Relaxed structures from a DFT study of N on As's site at the intrinsic stacking fault on (111) in GaAs (F-43m)

They can include metastable forms, forms that only their symmetry keeps from distorting, and reference structures, such as a clean host or a free molecule. Many lattices were held, and may come from another functional. Learned potentials proposed many of the starting structures, and made any amorphous part.

A periodic cell with the fault and a point defect at one site (95 As, 96 Ga and 1 N atoms), relaxed in r2SCAN:
192
Lattice="12.0318 -6.9465 0 0 13.8931 0 0 0 26.2312" pbc="T T T"
As 10.029 -3.471 2.449
As 0 0.001 2.445
As 4.01 -0.001 2.45
As 8.021 0.001 2.435
As 2.003 3.475 2.45
As 10.025 3.476 2.449
As 4.011 6.948 2.435
As 8.022 6.946 2.449
As 2.007 10.423 2.45
As 6.03 -3.48 2.453
As 6.002 3.467 2.453
As 0 6.964 2.453
Ga 8.037 -4.638 3.291
Ga 2.003 -1.155 3.273
Ga 6.02 -1.16 3.261
Ga 10.028 -1.151 3.261
Ga 0 2.314 3.273
Ga 3.996 2.308 3.291
Ga 8.017 2.315 3.261
Ga 2.005 5.796 3.261
Ga 6.012 5.787 3.261
Ga 10.03 5.792 3.272
Ga 0.001 9.281 3.291
Ga 4.016 9.262 3.261
As 2.005 -1.156 5.737
As 6.023 -1.161 5.717
As 10.028 -1.149 5.717
As 0.001 2.315 5.737
As 8.015 2.314 5.717
As 2.005 5.798 5.717
As 6.011 5.785 5.717
As 10.029 5.791 5.736
As 4.019 9.26 5.717
As 8.051 -4.646 5.76
As 3.984 2.301 5.761
As 0.001 9.296 5.76
Ga 4.018 -2.318 6.534
Ga 8.031 -2.316 6.542
Ga 6.012 1.153 6.542
Ga 10.025 1.167 6.542
Ga 0.001 4.639 6.534
Ga 4.004 4.631 6.542
Ga 8.017 4.629 6.534
Ga 2.009 8.114 6.542
Ga 6.023 8.1 6.542
Ga 10.065 -5.809 6.607
Ga 1.97 1.138 6.607
Ga 0.002 11.622 6.607
As 4.016 -2.318 8.983
As 8.032 -2.315 8.996
As 6.013 1.15 8.996
As 10.023 1.166 8.996
As 0.001 4.636 8.983
As 4.002 4.631 8.996
As 8.018 4.628 8.983
As 2.012 8.112 8.996
As 6.022 8.096 8.996
As 10.082 -5.82 9.094
As 1.954 1.127 9.094
As 0.002 11.639 9.093
Ga 6.024 -3.477 9.801
Ga 10.037 -3.475 9.819
Ga 4.006 -0.008 9.82
Ga 8.023 0 9.823
Ga 1.998 3.472 9.819
Ga 6.012 3.47 9.801
Ga 10.025 3.482 9.819
Ga 4.013 6.947 9.823
Ga 8.029 6.939 9.819
Ga 0.002 6.953 9.801
Ga 2.011 10.428 9.82
Ga 0.002 -0.001 10.209
As 10.089 -3.564 12.277
As 6.032 -3.484 12.266
N 0.002 0 12.289
As 3.903 -0.011 12.277
As 8.022 -0.001 12.29
As 1.944 3.383 12.277
As 6.001 3.463 12.265
As 10.074 3.571 12.277
As 4.012 6.945 12.29
As 8.131 6.935 12.277
As 0.001 6.963 12.266
As 1.961 10.516 12.277
Ga 10.339 -5.971 12.979
Ga 1.694 0.976 12.979
Ga 0.001 11.936 12.978
Ga 8.062 -2.363 13.096
Ga 5.956 1.144 13.097
Ga 10.047 1.214 13.096
Ga 0 4.64 13.084
Ga 3.97 4.583 13.097
Ga 8.012 4.623 13.084
Ga 6.077 8.09 13.096
Ga 1.986 8.16 13.096
Ga 4.021 11.57 13.084
As 1.945 1.121 15.483
As 0.001 4.644 15.55
As 8.009 4.621 15.55
As 10.088 8.067 15.484
As 0.001 11.646 15.483
As 4.024 11.568 15.55
As 8.036 -2.328 15.559
As 6.001 1.149 15.56
As 10.03 1.173 15.559
As 3.997 4.619 15.56
As 2.004 8.12 15.56
As 6.033 8.096 15.559
Ga 10.047 -3.504 16.341
Ga 3.977 -0.004 16.342
Ga 1.987 3.443 16.342
Ga 10.043 3.503 16.341
Ga 8.056 6.942 16.342
Ga 1.991 10.449 16.341
Ga 6.027 -3.481 16.38
Ga 0.001 -0.002 16.449
Ga 8.022 -0.002 16.369
Ga 6.007 3.466 16.38
Ga 4.012 6.945 16.369
Ga 0.001 6.956 16.38
As 10.03 -3.489 18.81
As 3.996 0.002 18.81
As 8.021 -0.002 18.827
As 2.001 3.457 18.81
As 6.014 3.47 18.834
As 10.036 3.482 18.81
As 0 6.947 18.833
As 4.01 6.945 18.827
As 8.035 6.948 18.81
As 1.995 10.429 18.81
As 6.017 10.417 18.833
As -0.001 13.891 18.885
Ga 6.007 -1.154 19.639
Ga 10.027 -1.17 19.639
Ga 4.005 2.311 19.647
Ga 8.03 2.319 19.639
Ga 2.005 5.777 19.639
Ga 6.024 5.792 19.639
Ga 0 9.266 19.647
Ga 4.002 9.266 19.639
Ga 8.026 9.258 19.647
Ga 0 2.321 19.667
Ga 10.02 5.783 19.667
Ga 2.011 12.73 19.667
As 8.022 -4.633 22.107
As 2.009 -1.161 22.124
As 6.012 -1.157 22.103
As 10.026 -1.162 22.103
As -0.001 2.32 22.124
As 4.008 2.314 22.107
As 8.023 2.317 22.103
As 2.004 5.784 22.103
As 6.018 5.789 22.103
As 10.021 5.785 22.124
As -0.001 9.263 22.107
As 4.007 9.264 22.103
Ga 10.025 -5.789 22.938
Ga 4.014 -2.318 22.942
Ga 8.019 -2.316 22.926
Ga 2.006 1.158 22.938
Ga 6.016 1.158 22.926
Ga 10.026 1.156 22.926
Ga 0 4.635 22.942
Ga 4.011 4.631 22.926
Ga 8.016 4.628 22.942
Ga 2.005 8.103 22.926
Ga 6.014 8.105 22.926
Ga -0.001 11.575 22.938
As 10.025 -5.788 25.397
As 4.015 -2.318 25.403
As 8.022 -2.316 25.388
As 2.005 1.159 25.397
As 6.014 1.158 25.388
As 10.026 1.16 25.388
As -0.001 4.638 25.403
As 4.009 4.631 25.388
As 8.015 4.628 25.403
As 2.004 8.106 25.388
As 6.016 8.104 25.388
As -0.001 11.577 25.397
Ga 6.023 -3.477 26.222
Ga 10.026 -3.472 26.219
Ga -0.001 0.001 26.217
Ga 4.01 0.001 26.219
Ga 8.021 0.001 26.208
Ga 2.005 3.475 26.219
Ga 6.007 3.469 26.222
Ga 10.026 3.474 26.219
Ga 4.01 6.947 26.208
Ga 8.02 6.947 26.219
Ga -0.001 6.956 26.222
Ga 2.005 10.42 26.219

A periodic cell with the fault and a point defect at one site (95 As, 96 Ga and 1 N atoms), relaxed in r2SCAN:
192
Lattice="12.0318 -6.9465 0 0 13.8931 0 0 0 26.2312" pbc="T T T"
As 6.019 -3.473 2.441
As 10.025 -3.472 2.43
As 0 0 2.436
As 4.011 0 2.437
As 8.023 -0.002 2.441
As 2.006 3.474 2.437
As 6.018 3.475 2.43
As 10.024 3.473 2.441
As 0.001 6.949 2.441
As 4.01 6.949 2.441
As 8.02 6.945 2.441
As 2.006 10.418 2.43
Ga 8.026 -4.632 3.264
Ga 12.03 -4.629 3.256
Ga 6.016 -1.157 3.261
Ga 10.031 -1.159 3.264
Ga 4.013 2.317 3.256
Ga 8.018 2.314 3.263
Ga 2.006 5.789 3.261
Ga 6.013 5.787 3.264
Ga 10.027 5.789 3.26
Ga 0.001 9.267 3.264
Ga 4.011 9.267 3.264
Ga 2.006 12.733 3.256
As 8.028 -4.634 5.726
As 2.005 -1.158 5.718
As 6.016 -1.158 5.72
As 10.034 -1.162 5.726
As 0 2.316 5.718
As 4.012 2.317 5.718
As 8.015 2.312 5.725
As 2.005 5.789 5.721
As 6.009 5.785 5.725
As 10.027 5.789 5.719
As 0 9.27 5.726
As 4.011 9.271 5.726
Ga 8.023 -2.315 6.539
Ga 2.006 1.158 6.529
Ga 10.027 1.158 6.539
Ga 8.021 4.631 6.539
Ga 2.006 8.106 6.539
Ga 6.016 8.105 6.539
Ga 10.036 -5.794 6.554
Ga 4.012 -2.304 6.555
Ga 6.008 1.152 6.554
Ga 0.01 4.626 6.555
Ga 4.002 4.627 6.555
Ga 0 11.589 6.554
As 10.044 -5.796 9.017
As 4.007 -2.296 9.018
As 8.019 -2.314 8.994
As 2.005 1.158 8.992
As 5.998 1.151 9.018
As 10.027 1.157 8.995
As 0.016 4.618 9.019
As 3.995 4.619 9.018
As 8.024 4.633 8.993
As 2.006 8.101 8.994
As 6.016 8.105 8.995
As 0.003 11.597 9.018
Ga 6.012 -3.47 9.821
Ga 10.024 -3.472 9.816
Ga 8.018 0.003 9.821
Ga 6.019 3.475 9.816
Ga 10.031 3.475 9.82
Ga 0.001 6.941 9.821
Ga 4.012 6.942 9.821
Ga 8.026 6.95 9.82
Ga 2.005 10.416 9.816
Ga 0.033 0.019 9.882
Ga 3.979 0.02 9.883
Ga 2.006 3.435 9.883
As 10.022 -3.472 12.278
As 8.016 0.004 12.288
As 6.02 3.476 12.277
As 10.032 3.474 12.287
As -0.001 6.938 12.288
As 4.011 6.94 12.288
As 8.025 6.95 12.287
As 2.005 10.415 12.278
As 6.009 10.423 12.288
As 0.049 0.028 12.38
As 3.959 0.03 12.381
As 2.005 3.413 12.382
Ga 10.029 -5.782 13.114
Ga 8.017 -2.314 13.104
Ga 12.027 -2.325 13.114
Ga 6.011 1.165 13.114
Ga 10.026 1.156 13.11
Ga 4.015 4.622 13.114
Ga 8.024 4.632 13.104
Ga 2.004 8.1 13.103
Ga 6.015 8.104 13.111
Ga 0.008 11.576 13.114
Ga 4 11.577 13.114
Ga 2.003 1.155 13.486
As 10.133 -5.78 15.571
As 8.008 -2.308 15.569
As 3.949 -2.228 15.572
N 2.005 1.157 15.567
As 5.91 1.168 15.571
As 10.027 1.157 15.576
As 0.045 4.533 15.572
As 3.966 4.533 15.572
As 8.035 4.638 15.569
As 2.005 8.088 15.569
As 6.016 8.104 15.576
As 0.062 11.663 15.571
Ga 0.312 0.179 16.255
Ga 3.699 0.181 16.256
Ga 2.006 3.112 16.257
Ga 10.02 -3.47 16.382
Ga 5.974 -3.432 16.383
Ga 7.964 0.015 16.382
Ga 6.023 3.477 16.382
Ga 10.069 3.514 16.383
Ga 0.015 6.888 16.383
Ga 3.996 6.889 16.383
Ga 8.079 6.962 16.383
Ga 2.006 10.412 16.382
As 0.058 0.032 18.745
As 3.953 0.033 18.746
As 2.005 3.406 18.748
As 10.031 -3.476 18.839
As 8.012 0.009 18.832
As 12.029 -0.013 18.833
As 6.012 3.471 18.839
As 10.039 3.476 18.832
As 4.013 6.934 18.833
As 8.031 6.955 18.832
As 2.006 10.424 18.839
As 6.004 10.423 18.833
Ga 5.977 -1.135 19.591
Ga 2.006 5.743 19.591
Ga 10.066 5.811 19.591
Ga 8.021 -4.621 19.652
Ga 10.018 -1.162 19.652
Ga 2.005 -1.144 19.654
Ga 0.013 2.307 19.654
Ga 3.998 2.308 19.654
Ga 8.022 2.326 19.651
Ga 6.025 5.784 19.652
Ga 0.009 9.257 19.652
Ga 4.003 9.257 19.652
As 8.018 -4.627 22.109
As 2.006 -1.156 22.109
As 10.022 -1.156 22.109
As 5.995 -1.145 22.068
As 0.002 2.315 22.11
As 4.009 2.315 22.11
As 8.025 2.319 22.109
As 2.005 5.764 22.068
As 6.021 5.791 22.109
As 10.048 5.801 22.067
As 0.001 9.257 22.109
As 4.01 9.257 22.109
Ga 10.027 -5.788 22.923
Ga 4.01 -2.315 22.924
Ga 8.004 -2.305 22.91
Ga 2.006 1.158 22.934
Ga 6.016 1.158 22.923
Ga 10.027 1.158 22.932
Ga 0 4.63 22.924
Ga 4.011 4.631 22.923
Ga 8.039 4.642 22.91
Ga 2.006 8.084 22.91
Ga 6.017 8.104 22.932
Ga 0.001 11.578 22.923
As 10.026 -5.79 25.384
As 4.012 -2.316 25.384
As 8.013 -2.31 25.375
As 2.005 1.158 25.391
As 6.017 1.157 25.384
As 10.027 1.158 25.391
As 0.001 4.633 25.384
As 4.01 4.633 25.384
As 8.029 4.636 25.375
As 2.005 8.095 25.375
As 6.016 8.105 25.391
As -0.001 11.577 25.384
Ga 6.017 -3.473 26.212
Ga 10.022 -3.47 26.198
Ga 0 0 26.208
Ga 4.012 0 26.209
Ga 8.021 0 26.211
Ga 2.006 3.474 26.209
Ga 6.021 3.476 26.197
Ga 10.027 3.474 26.211
Ga 0.001 6.947 26.212
Ga 4.011 6.947 26.211
Ga 8.022 6.947 26.211
Ga 2.006 10.415 26.198

A periodic cell with the fault and a point defect at one site (95 As, 96 Ga and 1 N atoms), relaxed in r2SCAN:
192
Lattice="12.0318 -6.9465 0 0 13.8931 0 0 0 26.2312" pbc="T T T"
Ga 10.041 -3.481 0.017
Ga 6.001 3.466 0.017
Ga 2.005 10.437 0.017
As 6.019 -3.474 2.445
As 8.022 -0.004 2.445
As 10.02 3.473 2.445
As 8.016 6.943 2.445
As 0 6.952 2.445
As 4.007 6.952 2.445
As 10.051 -3.489 2.486
As -0.001 0.001 2.458
As 4.007 0.001 2.458
As 2.003 3.472 2.458
As 5.987 3.458 2.486
As 2.003 10.451 2.486
Ga 6.016 -1.159 3.267
Ga 10.03 -1.159 3.268
Ga 2.004 -1.114 3.327
Ga 0.036 2.294 3.327
Ga 3.971 2.294 3.327
Ga 8.016 2.312 3.268
Ga 12.029 2.321 3.268
Ga 2.004 5.792 3.267
Ga 6.009 5.788 3.268
Ga 10.023 5.788 3.267
Ga 4.011 9.268 3.268
Ga 8.023 9.258 3.268
As 6.004 -1.153 5.719
As 10.026 -1.157 5.723
As 8.018 2.314 5.723
As 12.028 2.317 5.723
As 2.003 5.778 5.719
As 6.012 5.789 5.723
As 10.033 5.794 5.72
As 4.01 9.263 5.723
As 8.019 9.26 5.723
As 2.003 -1.092 5.813
As 0.055 2.282 5.813
As 3.951 2.283 5.812
Ga 10.031 -5.778 6.54
Ga 8.011 -2.311 6.523
Ga 12.024 -2.327 6.54
Ga 6.007 1.168 6.54
Ga 10.024 1.158 6.545
Ga 4.014 4.62 6.54
Ga 8.027 4.636 6.523
Ga 2.004 8.095 6.523
Ga 6.014 8.104 6.545
Ga 0.01 11.578 6.54
Ga 3.996 11.579 6.54
Ga 2.004 1.158 6.924
As 10.132 -5.788 8.985
As 8.008 -2.309 8.975
As 3.955 -2.224 8.985
N 2.004 1.157 8.997
As 5.908 1.159 8.985
As 10.025 1.158 8.998
As 0.051 4.538 8.985
As 3.957 4.538 8.985
As 8.032 4.638 8.975
As 2.004 8.09 8.975
As 6.015 8.104 8.998
As 0.053 11.669 8.985
Ga 0.31 0.179 9.69
Ga 3.699 0.18 9.689
Ga 2.005 3.114 9.689
Ga 10.023 -3.471 9.782
Ga 5.979 -3.428 9.804
Ga 7.963 0.009 9.804
Ga 6.018 3.475 9.783
Ga 10.062 3.518 9.804
Ga 0.02 6.893 9.804
Ga 3.989 6.892 9.804
Ga 8.078 6.956 9.804
Ga 2.005 10.416 9.782
As 0.061 0.034 12.194
As 3.95 0.035 12.193
As 2.006 3.402 12.193
As 6.005 -3.464 12.266
As 10.017 -3.468 12.251
As 8.008 0.005 12.266
As 6.027 3.479 12.252
As 10.039 3.482 12.267
As 0.003 6.932 12.266
As 4.009 6.931 12.266
As 8.036 6.952 12.267
As 2.006 10.408 12.251
Ga 10.059 -5.788 13.053
Ga 3.994 -2.288 13.052
Ga 8.015 -2.312 13.091
Ga 5.983 1.158 13.052
Ga 10.027 1.157 13.084
Ga 0.016 4.602 13.052
Ga 3.995 4.601 13.052
Ga 8.028 4.634 13.091
Ga 2.006 8.096 13.091
Ga 6.016 8.104 13.084
Ga 0.018 11.605 13.053
Ga 2.005 1.157 13.164
As 10.042 -5.795 15.534
As 4.012 -2.301 15.534
As 6.006 1.152 15.534
As 0.014 4.623 15.534
As 4.002 4.623 15.534
As 0.004 11.592 15.534
As 8.027 -2.317 15.557
As 2.008 1.158 15.61
As 10.029 1.158 15.554
As 8.02 4.629 15.558
As 2.008 8.109 15.557
As 6.018 8.104 15.554
Ga 6.014 -3.468 16.369
Ga 10.04 -3.479 16.364
Ga 4.02 -0.003 16.397
Ga 8.017 0.003 16.369
Ga 2.008 3.481 16.397
Ga 6.008 3.468 16.364
Ga 10.035 3.479 16.37
Ga 0.005 6.94 16.369
Ga 4.012 6.94 16.369
Ga 8.031 6.949 16.37
Ga 12.029 6.944 16.398
Ga 2.008 10.432 16.364
As 6.016 -3.471 18.831
As 10.031 -3.475 18.826
As 8.021 0.001 18.831
As 6.016 3.472 18.827
As 10.031 3.475 18.832
As 0.003 6.944 18.831
As 4.012 6.944 18.831
As 8.026 6.947 18.832
As 2.008 10.423 18.826
As 4.017 -0.002 18.851
As 2.008 3.478 18.851
As 12.029 6.944 18.852
Ga 8.025 -4.63 19.651
Ga 2.008 -1.16 19.663
Ga 6.023 -1.16 19.668
Ga 10.029 -1.159 19.651
Ga 0 2.317 19.663
Ga 4.015 2.317 19.663
Ga 8.023 2.317 19.652
Ga 2.008 5.794 19.668
Ga 6.019 5.788 19.652
Ga 10.024 5.786 19.669
Ga 0.004 9.262 19.651
Ga 4.012 9.263 19.651
As 8.024 -4.631 22.114
As 2.006 -1.159 22.122
As 6.023 -1.161 22.129
As 10.029 -1.159 22.114
As 0 2.316 22.122
As 4.013 2.317 22.122
As 8.021 2.316 22.114
As 2.007 5.795 22.129
As 6.016 5.788 22.114
As 10.022 5.786 22.13
As 0.002 9.264 22.114
As 4.012 9.264 22.114
Ga 10.027 -5.788 22.945
Ga 4.012 -2.315 22.945
Ga 8.031 -2.319 22.949
Ga 2.007 1.158 22.94
Ga 6.018 1.158 22.945
Ga 10.028 1.158 22.934
Ga 0.001 4.632 22.945
Ga 4.012 4.632 22.945
Ga 8.014 4.627 22.949
Ga 2.007 8.114 22.949
Ga 6.017 8.105 22.934
Ga 0.001 11.577 22.945
As 10.027 -5.79 25.406
As 4.011 -2.314 25.406
As 8.034 -2.322 25.411
As 2.005 1.158 25.4
As 6.015 1.157 25.406
As 10.026 1.158 25.394
As 0.001 4.632 25.406
As 4.008 4.632 25.406
As 8.008 4.624 25.412
As 12.03 4.633 25.406
As 2.005 8.12 25.411
As 6.016 8.105 25.394
Ga 6.02 -3.473 26.219
Ga 0.002 0.002 26.227
Ga 4.008 0.002 26.226
Ga 8.024 -0.002 26.22
Ga 2.005 3.471 26.226
Ga 10.023 3.473 26.22
Ga 8.018 6.944 26.22
Ga 0.001 6.951 26.219
Ga 4.009 6.951 26.22

A periodic cell with the fault and a point defect at one site (95 As, 96 Ga and 1 N atoms), relaxed in r2SCAN:
192
Lattice="12.0318 -6.9465 0 0 13.8931 0 0 0 26.2312" pbc="T T T"
Ga 0.001 0 0.368
As 10.078 -3.565 2.437
As 6.006 -3.467 2.434
N 0.001 -0.001 2.439
As 3.907 0.003 2.437
As 8.022 0.001 2.446
As 1.956 3.38 2.437
As 6.028 3.48 2.434
As 10.083 3.563 2.437
As 0.001 6.933 2.434
As 4.012 6.946 2.446
As 8.127 6.949 2.437
As 1.952 10.508 2.437
Ga 1.698 -0.98 3.126
Ga 0.001 1.958 3.127
Ga 10.337 5.968 3.127
Ga 8.022 -4.63 3.238
Ga 10.045 -1.212 3.25
Ga 5.962 -1.145 3.249
Ga 4.014 2.317 3.238
Ga 1.99 5.734 3.25
Ga 6.073 5.802 3.25
Ga 0.002 9.26 3.238
Ga 3.974 9.303 3.25
Ga 8.062 2.358 3.25
As 1.949 -1.126 5.616
As 0.002 2.248 5.616
As 10.085 5.821 5.616
As 8.028 -4.635 5.699
As 6.009 -1.15 5.7
As 10.025 -1.17 5.701
As 4.007 2.312 5.699
As 8.034 2.318 5.701
As 2.009 5.776 5.701
As 6.026 5.796 5.701
As 0.002 9.267 5.699
As 4.001 9.265 5.701
Ga 10.039 -5.796 6.521
Ga 3.974 -2.294 6.46
Ga 8.015 -2.322 6.517
Ga 1.996 1.151 6.521
Ga 6.016 1.167 6.517
Ga 10.038 1.153 6.517
Ga 0.002 4.586 6.461
Ga 4.02 4.624 6.517
Ga 8.061 4.652 6.461
Ga 1.998 8.1 6.517
Ga 6.019 8.114 6.517
Ga 0.002 11.59 6.521
As 3.99 -2.303 8.936
As 0.001 4.605 8.936
As 8.044 4.643 8.936
As 10.029 -5.79 8.975
As 8.018 -2.315 8.973
As 2.005 1.156 8.975
As 6.02 1.161 8.973
As 10.029 1.153 8.973
As 4.016 4.631 8.973
As 2.004 8.1 8.973
As 6.014 8.107 8.973
As 0.001 11.579 8.975
Ga 6 -3.464 9.78
Ga 10.027 -3.475 9.796
Ga 0.001 0 9.804
Ga 4.011 0.001 9.796
Ga 8.022 0 9.799
Ga 2.007 3.471 9.796
Ga 6.034 3.483 9.78
Ga 10.029 3.474 9.796
Ga 0.001 6.927 9.78
Ga 4.012 6.946 9.799
Ga 8.023 6.947 9.796
Ga 2.005 10.42 9.796
As 6.008 -3.469 12.257
As 10.027 -3.472 12.268
As -0.001 0.001 12.273
As 4.01 -0.001 12.268
As 8.021 0.001 12.27
As 2.003 3.475 12.268
As 6.022 3.478 12.257
As 10.024 3.474 12.268
As -0.001 6.939 12.257
As 4.01 6.947 12.27
As 8.02 6.946 12.268
As 2.006 10.421 12.268
Ga 10.024 -5.788 13.098
Ga 4.009 -2.315 13.105
Ga 8.016 -2.317 13.094
Ga 12.03 -2.315 13.105
Ga 2.006 1.159 13.098
Ga 6.015 1.162 13.094
Ga 10.029 1.156 13.094
Ga 4.013 4.63 13.094
Ga 8.02 4.632 13.105
Ga 2.001 8.103 13.094
Ga 6.014 8.109 13.094
Ga -0.001 11.576 13.098
As 10.025 -5.786 15.569
As 4.012 -2.315 15.577
As 8.02 -2.315 15.567
As 12.03 -2.31 15.578
As 2.004 1.16 15.569
As 6.013 1.161 15.567
As 10.027 1.161 15.567
As 4.01 4.632 15.567
As 8.017 4.632 15.578
As 12.03 4.633 15.569
As 2.003 8.107 15.567
As 6.016 8.108 15.566
Ga 6.02 -3.474 16.402
Ga 10.025 -3.472 16.396
Ga -0.001 0.002 16.392
Ga 4.009 0.004 16.396
Ga 8.02 0.002 16.389
Ga 2.005 3.475 16.396
Ga 6.01 3.473 16.402
Ga 10.026 3.475 16.396
Ga 4.01 6.949 16.389
Ga -0.001 6.955 16.402
Ga 8.02 6.95 16.396
Ga 2.003 10.422 16.396
As 8.019 0.003 18.847
As 4.009 6.949 18.847
As 12.03 -6.944 18.85
As 6.025 -3.477 18.863
As 10.026 -3.471 18.856
As 4.008 0.002 18.856
As 12.03 0.015 18.863
As 2.002 3.475 18.857
As 6.003 3.47 18.863
As 10.025 3.477 18.856
As 8.021 6.948 18.856
As 2.004 10.424 18.856
Ga 8.033 -4.636 19.698
Ga 12.03 -4.631 19.678
Ga 2.001 -1.153 19.677
Ga 6.016 -1.157 19.672
Ga 10.026 -1.153 19.672
Ga 3.996 2.311 19.698
Ga 8.017 2.318 19.672
Ga 12.03 2.334 19.697
Ga 2.003 5.794 19.672
Ga 6.013 5.79 19.672
Ga 10.028 5.793 19.677
Ga 4.012 9.264 19.672
As 2.003 -1.155 22.14
As 6.017 -1.159 22.129
As 10.027 -1.152 22.129
As -0.001 2.316 22.141
As 8.016 2.318 22.129
As 2.002 5.795 22.129
As 6.013 5.788 22.129
As 10.027 5.792 22.14
As 4.014 9.264 22.129
As 8.047 -4.644 22.166
As 3.983 2.303 22.166
As -0.001 9.294 22.166
Ga 10.063 -5.808 23.008
Ga 4.012 -2.314 22.952
Ga 8.025 -2.315 22.95
Ga 1.968 1.139 23.007
Ga 6.012 1.157 22.95
Ga 10.025 1.165 22.95
Ga -0.001 4.635 22.952
Ga 4.005 4.632 22.95
Ga 8.019 4.633 22.952
Ga 2.006 8.111 22.95
Ga 6.019 8.104 22.95
Ga 0 11.622 23.007
As 4.002 -2.31 25.404
As 8.022 -2.314 25.405
As 6.016 1.159 25.405
As 10.026 1.159 25.405
As 0 4.622 25.404
As 4.01 4.632 25.405
As 8.03 4.637 25.404
As 2.006 8.105 25.405
As 6.017 8.105 25.405
As 10.084 -5.821 25.493
As 1.95 1.126 25.493
As 0 11.643 25.493
Ga 6.009 -3.468 26.21
Ga 10.02 -3.483 26.222
Ga 4.006 0.013 26.222
Ga 8.022 0.001 26.224
Ga 2.013 3.463 26.222
Ga 6.024 3.479 26.21
Ga 10.04 3.474 26.222
Ga 0 6.939 26.21
Ga 4.012 6.948 26.224
Ga 8.028 6.959 26.222
Ga 1.993 10.42 26.222
